Relaxed structures: F-43m AlSb(100) on P42/ncm AuI(001)

2 cells of AlSb(100) on 2 of AuI(001), with [001] along [110]; the film is strained by −1.9% and −1.9% in the plane and +2.0% along its normal. The learned potential PET-MAD placed the film on the substrate, for up to three pairs of terminations. DFT then relaxed up to 6 Å on each side of the interface, with the rest of the substrate held and the rest of the film rigid, and the same atoms of each slab alone.

The interface (16 Al, 12 Au, 12 I and 16 Sb atoms), relaxed in r2SCAN+rVV10:
56
Lattice="4.2777 4.2777 0 -4.2777 4.2777 0 0 0 57.6" pbc="T T F"
I 0 2.143 7.156
I 0 6.42 7.156
Au 1.066 1.072 9.32
Au -1.066 3.21 9.321
Au 1.066 5.349 9.32
Au -1.066 7.488 9.321
I -2.139 4.278 11.481
I 2.139 4.278 11.481
I 0 2.139 14.188
I 0 6.417 14.188
Au -1.069 1.069 16.335
Au -3.208 3.208 16.335
Au 1.069 3.208 16.335
Au -1.069 5.347 16.335
I -2.139 4.278 18.481
I 2.139 4.278 18.481
I 0.003 2.123 21.164
I 0.004 6.439 21.163
Au -1.062 3.211 23.306
Au 3.204 3.226 23.313
Au -3.196 5.336 23.313
Au 1.069 5.353 23.306
I -2.117 4.274 25.464
I 2.127 4.291 25.463
Al -2.123 2.143 28.542
Sb 0.383 2.144 28.45
Sb -0.352 6.419 28.451
Al -4.263 4.282 30.116
Al 0.015 4.282 30.116
Sb -2.123 4.269 31.704
Sb 2.153 4.295 31.704
Al -2.123 2.143 33.267
Al -2.123 6.421 33.267
Sb 0.016 2.143 34.84
Sb 0.016 6.421 34.84
Al -4.261 4.282 36.412
Al 0.016 4.282 36.412
Sb -2.123 4.282 37.985
Sb 2.155 4.282 37.985
Al -2.123 2.143 39.557
Al -2.123 6.421 39.557
Sb 0.016 2.143 41.13
Sb 0.016 6.421 41.13
Al -4.261 4.282 42.702
Al 0.016 4.282 42.702
Sb -2.123 4.282 44.275
Sb 2.155 4.282 44.275
Al -2.123 2.143 45.848
Al -2.123 6.421 45.848
Sb 0.056 2.147 47.424
Sb -0.023 6.425 47.423
Al -4.255 4.285 49.049
Al 0.019 4.285 49.049
Al -2.111 6.431 49.854
Sb -2.12 3.998 50.665
Sb 2.159 4.587 50.655

The strained slab of F-43m AlSb(100) alone (16 Al and 16 Sb atoms), relaxed in r2SCAN+rVV10:
32
Lattice="4.2777 4.2777 0 -4.2777 4.2777 0 0 0 35.84" pbc="T T F"
Sb 0.361 2.149 6.792
Sb -0.304 6.426 6.791
Al -2.111 2.153 7.224
Al -4.253 4.287 8.45
Al 0.027 4.287 8.45
Sb -2.113 4.27 10.059
Sb 2.165 4.298 10.061
Al -2.115 2.145 11.626
Al -2.115 6.423 11.626
Sb 0.023 2.145 13.199
Sb 0.023 6.423 13.199
Al -4.254 4.284 14.771
Al 0.023 4.284 14.771
Sb -2.115 4.284 16.344
Sb 2.162 4.284 16.344
Al -2.115 2.145 17.916
Al -2.115 6.423 17.916
Sb 0.023 2.145 19.489
Sb 0.023 6.423 19.489
Al -4.254 4.284 21.061
Al 0.023 4.284 21.061
Sb -2.115 4.284 22.634
Sb 2.162 4.284 22.634
Al -2.115 2.145 24.207
Al -2.115 6.423 24.207
Sb 0.063 2.149 25.783
Sb -0.016 6.427 25.782
Al -4.248 4.287 27.408
Al 0.026 4.286 27.408
Al -2.104 6.433 28.213
Sb -2.113 4 29.024
Sb 2.166 4.589 29.014

The interface (16 Al, 12 Au, 12 I and 16 Sb atoms), relaxed in r2SCAN+rVV10:
56
Lattice="4.2777 4.2777 0 -4.2777 4.2777 0 0 0 60.48" pbc="T T F"
I 0 2.143 6.85
I 0 6.42 6.85
Au 1.066 1.072 9.014
Au -1.066 3.21 9.015
Au 1.066 5.349 9.014
Au -1.066 7.488 9.015
I -2.139 4.278 11.175
I 2.139 4.278 11.175
I 0 2.139 13.882
I 0 6.417 13.882
Au -1.069 1.069 16.028
Au -3.208 3.208 16.028
Au 1.069 3.208 16.028
Au -1.069 5.347 16.028
I -2.139 4.278 18.174
I 2.139 4.278 18.174
I 0.019 2.12 20.883
I 0.023 6.394 20.925
Au -1.053 3.189 23.027
Au -3.187 5.323 23.026
Au 1.098 5.319 23.074
Au -1.058 7.462 23.073
I -2.128 4.248 25.178
I 2.159 4.25 25.234
Sb 0.06 6.361 27.809
Al 0.193 4.848 29.842
Al 0.205 7.873 29.843
Sb -1.937 4.205 31.291
Sb 2.339 4.233 31.279
Al -1.93 2.076 32.88
Al -1.963 6.361 32.861
Sb 0.193 2.08 34.435
Sb 0.193 6.358 34.435
Al -4.084 4.219 36.008
Al 0.193 4.219 36.008
Sb -1.946 4.219 37.581
Sb 2.332 4.219 37.581
Al -1.946 2.08 39.153
Al -1.946 6.358 39.153
Sb 0.193 2.08 40.726
Sb 0.193 6.358 40.726
Al -4.084 4.219 42.298
Al 0.193 4.219 42.298
Sb -1.946 4.219 43.871
Sb 2.332 4.219 43.871
Al -1.946 2.08 45.443
Al -1.946 6.358 45.443
Sb 0.193 2.08 47.016
Sb 0.193 6.358 47.016
Al -4.083 4.197 48.588
Al 0.191 4.239 48.576
Sb -1.938 4.23 50.164
Sb 2.324 4.234 50.163
Al -1.353 2.093 51.616
Al 1.724 2.091 51.602
Sb 0.191 1.971 53.632

The strained slab of F-43m AlSb(100) alone (16 Al and 16 Sb atoms), relaxed in r2SCAN+rVV10:
32
Lattice="4.2777 4.2777 0 -4.2777 4.2777 0 0 0 40.32" pbc="T T F"
Sb 0.045 6.351 7.253
Al 0.203 4.822 9.261
Al 0.205 7.88 9.26
Sb -1.933 4.197 10.718
Sb 2.344 4.226 10.716
Al -1.933 2.072 12.317
Al -1.965 6.351 12.297
Sb 0.191 2.068 13.871
Sb 0.191 6.346 13.871
Al -4.087 4.207 15.443
Al 0.191 4.207 15.443
Sb -1.948 4.207 17.016
Sb 2.33 4.207 17.016
Al -1.948 2.068 18.588
Al -1.948 6.346 18.588
Sb 0.191 2.068 20.161
Sb 0.191 6.346 20.161
Al -4.087 4.207 21.733
Al 0.191 4.207 21.733
Sb -1.948 4.207 23.306
Sb 2.33 4.207 23.306
Al -1.948 2.068 24.879
Al -1.948 6.346 24.879
Sb 0.191 2.068 26.451
Sb 0.191 6.346 26.451
Al -4.085 4.185 28.023
Al 0.189 4.227 28.011
Sb -1.94 4.218 29.599
Sb 2.322 4.222 29.598
Al 1.721 2.079 31.037
Al -1.356 2.081 31.052
Sb 0.189 1.959 33.067
